Relaxed structures: MnNiZn6

In MnNiZn6 at 12 GPa, every Zn atom was replaced by Ag or Cd. Each began in the structure of MnNiZn6, and the atoms and the lattice relaxed at 12 GPa within its symmetry.

MnNiZn6 (I4/mmm), at 12 GPa, spin-polarized, relaxed in PBEsol (VASP):
{"group": "I4/mmm", "cell": {"a": 5.134, "c": 7.163}, "sites": [["Mn", "2a", 0, 0, 0], ["Ni", "2b", 0, 0, 0.5], ["Zn", "4c", 0, 0.5, 0], ["Zn", "8f", 0.25, 0.25, 0.25]]}

MnNiAg6 (I4/mmm), at 12 GPa, spin-polarized, relaxed in PBEsol (VASP):
{"group": "I4/mmm", "cell": {"a": 5.475, "c": 7.723}, "sites": [["Ag", "4c", 0, 0.5, 0], ["Ag", "8f", 0.25, 0.25, 0.25], ["Mn", "2a", 0, 0, 0], ["Ni", "2b", 0, 0, 0.5]]}

MnNiCd6 (I4/mmm), at 12 GPa, spin-polarized, relaxed in PBEsol (VASP):
{"group": "I4/mmm", "cell": {"a": 5.707, "c": 7.875}, "sites": [["Cd", "4c", 0, 0.5, 0], ["Cd", "8f", 0.25, 0.25, 0.25], ["Mn", "2a", 0, 0, 0], ["Ni", "2b", 0, 0, 0.5]]}
